Relaxed crystal structures

Sc6Pt5Ge (P2/m), relaxed in r2SCAN:
{"group": "P2/m", "cell": {"a": 4.743, "b": 6.448, "c": 7.374, "beta": 107.89}, "sites": [["Sc", "2i", 0, 0.2466, 0], ["Sc", "4o", 0.3115, 0.2486, 0.6609], ["Pt", "1d", 0.5, 0, 0], ["Pt", "2m", 0.1965, 0, 0.3339], ["Pt", "2n", 0.21, 0.5, 0.3198], ["Ge", "1e", 0.5, 0.5, 0]]}

Mg5HfPt6 (Cmmm), relaxed in r2SCAN:
{"group": "Cmmm", "cell": {"a": 4.247, "b": 12.647, "c": 7.137}, "sites": [["Mg", "2a", 0, 0, 0], ["Mg", "4i", 0, 0.3355, 0], ["Mg", "4j", 0, 0.3276, 0.5], ["Hf", "2d", 0, 0, 0.5], ["Pt", "4l", 0, 0.5, 0.2558], ["Pt", "8n", 0, 0.1666, 0.2483]]}

Mg6Pt5Cu (P2/m), relaxed in r2SCAN:
{"group": "P2/m", "cell": {"a": 4.598, "b": 5.917, "c": 6.888, "beta": 99.05}, "sites": [["Mg", "2i", 0, 0.2478, 0], ["Mg", "4o", 0.3203, 0.2492, 0.6612], ["Pt", "1d", 0.5, 0, 0], ["Pt", "2m", 0.1757, 0, 0.3291], ["Pt", "2n", 0.178, 0.5, 0.3227], ["Cu", "1e", 0.5, 0.5, 0]]}

LiMg3Pt4 (P4/mmm), relaxed in r2SCAN:
{"group": "P4/mmm", "cell": {"a": 5.823, "c": 3.516}, "sites": [["Li", "1a", 0, 0, 0], ["Mg", "1c", 0.5, 0.5, 0], ["Mg", "2f", 0, 0.5, 0], ["Pt", "4k", 0.2451, 0.2451, 0.5]]}
